Relaxed surfaces of GeZrTe (P4/nmm)

Miller indices refer to the conventional cell with roughly a = 3.9 Å, c = 8.5 Å. A slab's termination, or an adsorbate's site, needn't be the most stable one. Unless it was free, the lattice is the bulk crystal's, which may come from another functional.

A (001) slab (4 Ge, 4 Te and 4 Zr atoms), relaxed in PBEsol:
12
Lattice="3.8489 0 0 0 3.8489 0 0 0 30.0107" pbc="T T F"
Te 2.887 2.887 7.394
Zr 0.962 0.962 8.638
Ge 2.887 0.962 10.746
Ge 0.962 2.887 10.746
Zr 2.887 2.887 12.873
Te 0.962 0.962 13.992
Te 2.887 2.887 16.018
Zr 0.962 0.962 17.138
Ge 2.887 0.962 19.265
Ge 0.962 2.887 19.265
Zr 2.887 2.887 21.373
Te 0.962 0.962 22.617

A (111) slab (10 Ge, 10 Te and 10 Zr atoms), relaxed in PBEsol:
30
Lattice="5.4432 0 0 2.7216 8.9496 0 0 0 26.6746" pbc="T T F"
Te 2.722 2.549 7.584
Zr 5.443 1.528 7.804
Ge 4.081 8.088 8.22
Ge 6.806 8.088 8.22
Te 5.443 4.645 8.279
Zr 2.722 5.621 8.849
Zr 2.722 0.802 10.138
Te 5.443 1.884 10.532
Ge 4.067 7.298 10.728
Ge 6.819 7.298 10.728
Te 2.722 3.779 11.002
Zr 5.443 4.848 11.355
Zr 2.722 8.889 12.737
Te 2.722 1.018 13.025
Ge 4.098 6.467 13.337
Ge 6.788 6.467 13.337
Te 5.443 2.966 13.65
Zr 2.722 4.044 13.938
Zr 5.443 8.085 15.32
Te 5.443 0.205 15.673
Ge 4.067 5.636 15.947
Ge 6.819 5.636 15.947
Te 2.722 2.1 16.142
Zr 5.443 3.181 16.537
Zr 2.722 7.312 17.826
Te 5.443 8.289 18.396
Ge 4.081 4.845 18.455
Ge 6.806 4.845 18.455
Zr 2.722 2.456 18.871
Te 5.443 1.435 19.09

A (101) slab (8 Ge, 8 Te and 8 Zr atoms), relaxed in PBEsol:
24
Lattice="3.8489 0 0 0 9.3542 0 0 0 28.1177" pbc="T T F"
Te 2.887 1.867 7.354
Ge 2.887 7.267 7.939
Zr 0.962 0.08 8.745
Zr 2.887 4.632 8.907
Ge 0.962 6.647 9.59
Te 0.962 2.83 10.09
Te 2.887 0.208 10.959
Ge 2.887 5.784 11.458
Zr 2.887 3.057 12.33
Zr 0.962 7.748 12.288
Ge 0.962 5.019 13.16
Te 0.962 1.245 13.607
Te 2.887 7.962 14.511
Ge 2.887 4.188 14.957
Zr 2.887 1.459 15.829
Zr 0.962 6.149 15.788
Ge 0.962 3.423 16.66
Te 0.962 8.998 17.159
Te 2.887 6.376 18.028
Ge 2.887 2.559 18.528
Zr 0.962 4.574 19.211
Zr 2.887 9.127 19.373
Ge 0.962 1.939 20.179
Te 0.962 7.339 20.764

A (110) slab (20 Ge, 20 Te and 20 Zr atoms), relaxed in PBEsol:
60
Lattice="8.5257 0 0 0 10.8864 0 0 0 28.608" pbc="T T F"
Ge 8.428 1.291 7.787
Ge 8.43 4.155 7.784
Te 5.758 2.722 8.499
Te 3.078 0.019 8.625
Te 3.082 5.425 8.636
Te 5.382 8.164 8.624
Zr 1.966 2.721 8.964
Zr 6.375 5.465 9.071
Zr 2.235 8.167 9.128
Zr 6.376 10.864 9.066
Ge 0.01 6.829 10.141
Ge 0.01 9.503 10.141
Ge 8.503 1.335 10.348
Ge 8.503 4.106 10.342
Te 3.269 2.722 11.505
Zr 2.137 0.006 11.578
Zr 6.37 2.719 11.582
Zr 2.14 5.436 11.588
Te 5.245 5.447 11.624
Te 3.297 8.164 11.641
Zr 6.391 8.169 11.576
Te 5.239 10.883 11.611
Ge 8.521 6.814 12.889
Ge 0.004 9.517 12.92
Ge 0.002 1.359 12.999
Ge 8.519 4.086 12.97
Te 3.22 0.001 14.299
Zr 6.414 0.001 14.291
Zr 2.122 2.723 14.282
Te 5.288 2.722 14.297
Te 3.238 5.443 14.311
Zr 6.403 5.441 14.326
Zr 2.112 8.163 14.317
Te 5.306 8.164 14.309
Ge 0.007 4.079 15.638
Ge 8.524 6.806 15.608
Ge 0.004 1.35 15.719
Ge 8.522 9.534 15.688
Te 5.229 0.001 16.967
Te 3.28 2.718 16.984
Zr 6.386 2.729 17.02
Zr 2.156 5.445 17.026
Te 3.287 8.168 16.997
Zr 6.388 8.158 17.03
Zr 2.134 10.882 17.032
Te 5.257 5.443 17.103
Ge 0.023 4.059 18.266
Ge 0.023 6.83 18.26
Ge 8.515 1.336 18.467
Ge 8.515 9.548 18.467
Zr 2.151 2.7 19.537
Zr 2.149 8.187 19.542
Zr 6.29 10.884 19.48
Zr 6.559 5.443 19.644
Te 3.143 0.001 19.984
Te 5.443 2.74 19.972
Te 5.448 8.146 19.983
Te 2.768 5.443 20.109
Ge 0.095 4.01 20.824
Ge 0.098 6.873 20.821

A (212) slab (14 Ge, 14 Te and 14 Zr atoms), relaxed in PBEsol:
42
Lattice="8.6064 0 0 1.7213 9.1945 0 0 0 26.1386" pbc="T T F"
Te 9.048 7.677 7.355
Ge 8.207 2.225 8.04
Zr 2.849 9.022 8.168
Ge 2.088 2.441 8.708
Zr 9.113 4.774 8.768
Te 5.586 8.353 8.835
Te 3.093 6.024 8.922
Zr 6.451 0.459 9.485
Ge 4.746 2.795 9.484
Ge 7.279 3.099 10.283
Zr 5.554 5.401 10.325
Te 8.147 6.744 10.592
Te 2.108 8.905 10.802
Zr 3.011 1.058 11.087
Ge 1.284 3.369 11.069
Zr 2.149 6.01 11.831
Ge 3.882 3.684 11.859
Te 4.731 7.371 12.241
Te 5.595 0.383 12.26
Zr 8.154 1.753 12.714
Ge 6.434 4.035 12.7
Ge 9.058 4.343 13.439
Zr 7.338 6.625 13.424
Te 2.154 1.008 13.897
Te 9.897 7.995 13.879
Zr 4.737 2.368 14.308
Ge 3.003 4.694 14.279
Ge 5.601 5.009 15.07
Zr 3.875 7.32 15.051
Te 6.499 8.668 15.336
Te 7.344 1.634 15.547
Zr 1.331 2.977 15.814
Ge 8.213 5.279 15.855
Ge 2.139 5.583 16.655
Zr 9.04 7.92 16.653
Te 3.792 2.355 17.216
Te 1.299 0.025 17.304
Zr 6.379 3.604 17.37
Ge 4.797 5.937 17.43
Zr 5.758 8.55 17.971
Ge 7.284 6.153 18.099
Te 6.443 0.701 18.784

A (203) slab (14 Ge, 14 Te and 14 Zr atoms), relaxed in PBEsol:
42
Lattice="3.8489 0 0 0 20.5931 0 0 0 26.1543" pbc="T T F"
Te 2.887 3.386 7.637
Ge 2.887 20.111 7.713
Zr 2.887 17.452 8.253
Te 0.962 15.364 8.695
Zr 0.962 1.448 8.812
Te 2.887 12.253 8.933
Ge 2.887 8.414 8.98
Ge 0.962 19.219 9.255
Zr 2.887 5.698 9.592
Zr 0.962 10.425 10.106
Ge 0.962 7.594 10.528
Te 0.962 3.82 10.588
Ge 2.887 17.979 10.894
Te 2.887 1.127 11.038
Zr 2.887 15.086 10.981
Te 0.962 13.022 11.801
Zr 0.962 19.714 12.101
Ge 2.887 6.471 12.294
Te 2.887 10.273 12.32
Ge 0.962 16.841 12.32
Zr 2.887 3.668 12.801
Zr 0.962 8.293 13.353
Te 0.962 1.688 13.834
Ge 2.887 15.713 13.834
Ge 0.962 5.49 13.86
Zr 2.887 12.84 14.053
Te 2.887 19.532 14.353
Te 0.962 10.833 15.116
Zr 0.962 17.467 15.173
Ge 0.962 14.575 15.26
Ge 2.887 4.366 15.627
Te 2.887 8.14 15.566
Zr 2.887 1.536 16.049
Zr 0.962 6.262 16.562
Ge 2.887 13.334 16.899
Ge 0.962 3.546 17.174
Te 0.962 20.3 17.222
Zr 2.887 10.512 17.342
Te 2.887 17.189 17.459
Zr 0.962 15.101 17.901
Ge 0.962 12.443 18.441
Te 0.962 8.575 18.517

A (302) slab (18 Ge, 18 Te and 18 Zr atoms), relaxed in PBEsol:
54
Lattice="3.8489 0 0 0 26.7104 0 0 0 27.2592" pbc="T T F"
Te 2.887 2.232 7.445
Ge 2.887 25.168 8.533
Te 2.887 19.849 8.566
Zr 2.887 5.042 8.676
Ge 0.962 7.048 9.042
Zr 0.962 0.667 9.079
Ge 2.887 16.001 9.589
Te 2.887 10.534 9.684
Zr 2.887 22.694 9.818
Te 0.962 3.505 10.075
Zr 0.962 18.237 10.161
Ge 0.962 24.768 10.251
Ge 2.887 6.751 10.821
Zr 2.887 13.497 10.872
Te 0.962 21.093 11.219
Te 2.887 1.098 11.267
Zr 0.962 8.926 11.272
Ge 0.962 15.578 11.294
Zr 2.887 4.117 12.208
Ge 2.887 24.174 12.221
Te 0.962 11.86 12.261
Te 2.887 18.628 12.345
Ge 0.962 6.21 12.711
Zr 0.962 26.215 12.809
Ge 2.887 14.963 13.269
Zr 2.887 21.596 13.402
Te 2.887 9.37 13.479
Te 0.962 2.521 13.78
Zr 0.962 17.006 13.857
Ge 0.962 23.638 13.991
Zr 2.887 12.386 14.45
Ge 2.887 5.681 14.548
Te 0.962 19.973 14.914
Te 2.887 0.031 14.999
Ge 0.962 14.428 15.038
Zr 0.962 7.774 15.052
Zr 2.887 2.965 15.987
Te 0.962 10.793 15.992
Te 2.887 17.509 16.04
Ge 2.887 23.024 15.965
Ge 0.962 5.14 16.438
Zr 0.962 25.104 16.387
Ge 2.887 13.833 17.008
Zr 2.887 20.365 17.098
Te 2.887 8.386 17.184
Zr 0.962 15.908 17.441
Te 0.962 1.357 17.575
Ge 0.962 22.6 17.67
Ge 2.887 4.843 18.217
Zr 2.887 11.224 18.18
Zr 0.962 6.849 18.583
Ge 0.962 13.433 18.726
Te 0.962 18.753 18.693
Te 0.962 9.659 19.815

A (313) slab (20 Ge, 20 Te and 20 Zr atoms), relaxed in PBEsol:
60
Lattice="9.3542 0 0 -1.5837 12.0679 0 0 0 26.9918" pbc="T T F"
Te 0.206 10.471 7.384
Ge 5.685 10.58 8.041
Zr -0.008 0.388 8.443
Te 0.201 6.741 8.456
Zr 3.018 10.869 8.86
Ge 6.591 0.784 9.059
Ge 5.646 6.89 9.057
Te 2.884 1.083 9.305
Zr 7.804 8.961 9.309
Te 0.14 3.096 9.478
Zr 2.999 7.185 9.948
Ge 5.738 3.218 10.117
Ge 5.022 9.186 10.114
Zr 7.735 5.324 10.372
Te 1.233 9.376 10.528
Zr 3.032 3.423 11.015
Te -1.357 11.409 10.966
Ge 4.988 5.551 11.207
Ge 4.224 11.604 11.278
Zr 7.776 1.628 11.549
Te 1.22 5.663 11.599
Te 7.962 7.783 11.958
Zr 1.473 11.869 12.081
Ge 5.03 1.899 12.348
Ge 4.185 7.903 12.396
Zr 6.135 9.982 12.7
Te 1.24 1.999 12.766
Te 7.943 4.129 13.037
Zr 1.469 8.158 13.219
Ge 4.206 4.234 13.509
Ge 3.416 10.27 13.483
Zr 6.154 6.345 13.773
Te -0.32 10.375 13.955
Te 7.966 0.437 14.226
Zr 1.487 4.521 14.292
Ge 4.176 0.536 14.644
Ge 3.437 6.6 14.596
Zr 6.15 2.635 14.911
Te -0.339 6.721 15.033
Zr 1.43 0.808 15.443
Te 6.403 8.841 15.392
Ge 3.399 2.899 15.714
Ge 2.635 8.953 15.785
Te -0.374 3.094 16.026
Zr 4.591 11.081 15.977
Te 6.39 5.128 16.464
Zr -0.112 9.179 16.62
Ge 2.6 5.318 16.878
Ge 1.884 11.286 16.875
Zr 4.624 7.319 17.043
Te 7.483 11.408 17.514
Te 6.322 1.353 17.687
Zr -0.182 5.543 17.683
Ge 2.615 1.652 17.933
Ge 1.977 7.613 17.934
Zr 4.605 3.634 18.132
Zr -0.14 2.047 18.549
Te 7.422 7.763 18.536
Ge 1.938 3.924 18.95
Te 7.417 4.033 19.608

A (312) slab (18 Ge, 18 Te and 18 Zr atoms), relaxed in PBEsol:
54
Lattice="10.1151 0 0 4.2569 10.6688 0 0 0 26.0935" pbc="T T F"
Te 7.376 0.546 7.376
Ge 0.824 1.861 8.487
Te 5.903 3.95 8.507
Ge 8.036 7.266 8.561
Zr 9.073 9.808 8.571
Zr 13.908 9.945 8.591
Te 11.386 8.21 9.11
Ge 6.441 10.502 9.364
Zr 8.265 2.503 9.513
Zr 3.312 2.464 9.649
Ge 9.432 5.186 9.56
Te 4.484 7.324 9.594
Te 5.707 1.06 10.416
Ge 10.862 3.213 10.687
Zr 6.819 5.82 10.654
Zr 11.919 5.897 10.783
Ge 7.918 8.532 10.762
Te 8.795 0.035 11.078
Te 4.201 4.421 11.553
Zr 5.367 9.198 11.844
Ge 2.192 1.197 11.881
Ge 9.364 6.521 11.859
Zr 10.47 9.2 11.869
Te 7.395 3.373 12.155
Te 12.866 7.765 12.767
Zr 4.72 1.883 13.033
Ge 7.905 9.898 13.037
Zr 9.789 1.918 13.061
Ge 10.86 4.572 13.057
Te 5.9 6.705 13.327
Te 7.113 0.428 13.939
Ge 2.202 2.604 14.213
Zr 3.284 5.272 14.249
Zr 8.296 5.27 14.225
Ge 9.402 7.949 14.235
Te 4.449 10.049 14.541
Te 5.714 3.766 15.015
Ge 10.848 5.938 15.331
Zr 6.846 8.573 15.31
Ge 3.647 0.588 15.407
Zr 11.947 8.65 15.439
Te 8.802 2.741 15.677
Zr 1.082 1.337 16.444
Te 4.167 7.145 16.499
Ge 9.334 9.284 16.534
Zr 6.244 1.298 16.581
Ge 2.21 3.968 16.729
Te 7.38 6.26 16.984
Zr 4.858 4.524 17.502
Zr 9.693 4.662 17.523
Ge 10.73 7.204 17.532
Ge 3.57 1.94 17.606
Te 12.863 10.52 17.586
Te 7.132 3.255 18.718

A (304) slab (20 Ge, 20 Te and 20 Zr atoms), relaxed in PBEsol with the first 24 atoms held:
60
Lattice="3.8489 0 0 0 29.8532 0 0 0 26.5416" pbc="T T F"
Te 0.962 11.335 11.324
Ge 0.962 15.105 11.347
Zr 2.887 22.579 11.354
Ge 2.887 4.823 11.897
Te 2.887 8.594 11.92
Zr 0.962 27.203 11.89
Te 0.962 20.624 12.423
Ge 0.962 24.395 12.446
Zr 2.887 2.015 12.453
Zr 0.962 6.639 12.99
Ge 2.887 14.113 12.996
Te 2.887 17.883 13.019
Te 0.962 0.06 13.522
Ge 0.962 3.831 13.546
Zr 2.887 11.305 13.552
Zr 0.962 15.928 14.089
Ge 2.887 23.402 14.095
Te 2.887 27.173 14.119
Te 0.962 9.35 14.621
Ge 0.962 13.12 14.645
Zr 2.887 20.594 14.651
Ge 2.887 2.838 15.194
Te 2.887 6.609 15.218
Zr 0.962 25.218 15.188
Te 2.887 1.488 7.362
Ge 2.887 27.371 7.556
Zr 2.887 24.726 8.305
Te 2.887 10.676 8.491
Ge 2.887 6.716 8.598
Zr 0.962 29.417 8.561
Te 0.962 22.714 9.012
Ge 0.962 26.584 9.127
Zr 2.887 3.98 9.231
Te 2.887 19.73 9.576
Zr 0.962 8.752 9.688
Ge 2.887 15.915 9.745
Te 0.962 2.074 10.225
Ge 0.962 5.899 10.157
Zr 2.887 13.21 10.343
Zr 0.962 17.939 10.811
Te 2.887 29.214 10.779
Ge 2.887 25.406 10.894
Ge 0.962 22.391 15.647
Zr 2.887 0.005 15.73
Te 0.962 18.583 15.763
Zr 0.962 4.734 16.199
Te 2.887 15.87 16.317
Ge 2.887 12.045 16.384
Ge 0.962 2.028 16.796
Zr 2.887 9.192 16.853
Te 0.962 28.067 16.966
Zr 0.962 13.963 17.31
Ge 2.887 21.213 17.415
Te 2.887 25.083 17.53
Ge 0.962 11.227 17.944
Zr 2.887 18.38 17.981
Te 0.962 7.267 18.05
Zr 0.962 23.071 18.237
Ge 0.962 20.426 18.985
Te 0.962 16.456 19.18
